Tetragonal Sc2Pt8As from first principles

The starting structure is a guess, made by putting other elements into another crystal's structure, and relaxing or resizing it with learned potentials.

We optimised the atoms and lattice with plane-wave r2SCAN in VASP, keeping the symmetry. For comparison we relaxed it with PBEsol (Quantum ESPRESSO) and the machine-learned potential PET-OMat-S.

Computing times, on virtual CPUs of a shared Intel Xeon server
Method | k-points | One run
r2SCAN (VASP) | 9×9×3 | not given
r2SCAN (GPAW) | 9×9×3 | 4.1 min on 8 CPUs
PBEsol (Quantum ESPRESSO) | 9×9×3 | not given
TM (VASP) | 9×9×3 | not given
PET-OMat-S | n/a | under 1 s on 1 CPU
One run is the wall time to compute the 11-atom cell from scratch, at fixed geometry with those k-points, plus any analysis of its bands, orbitals and charges, which differs between methods.

The density of states is a broadened average over interpolated bands, and can be 20% or more from the value at the Fermi level itself.

data_Sc2Pt8As
_symmetry_space_group_name_H-M 'P4/mmm'
_symmetry_Int_Tables_number 123
_cell_length_a 3.987
_cell_length_b 3.987
_cell_length_c 11.144
_cell_angle_alpha 90
_cell_angle_beta 90
_cell_angle_gamma 90
loop_
_atom_site_label
_atom_site_fract_x
_atom_site_fract_y
_atom_site_fract_z
Sc1 0 0 0.3206
As1 0.5 0.5 0
Pt1 0 0.5 0.5
Pt2 0.5 0.5 0.3211
Pt3 0 0.5 0.1407

Formation energy (eV/atom): r2SCAN gives −0.938, PBEsol gives −0.870, PET-OMat-S gives −0.857
Volume per atom (Å³): r2SCAN gives 16.10, PBEsol gives 15.72, PET-OMat-S gives 16.37
Bulk modulus (GPa): PET-OMat-S gives 189
Density of states within 0.4 eV of E_F (states/eV per atom): r2SCAN gives 0.39, PBEsol gives 0.39

It has no band gap in r2SCAN, and the states at the Fermi level are mainly Pt d.

At 0 K, PET-OMat-S finds no imaginary vibration in a supercell of 44 atoms.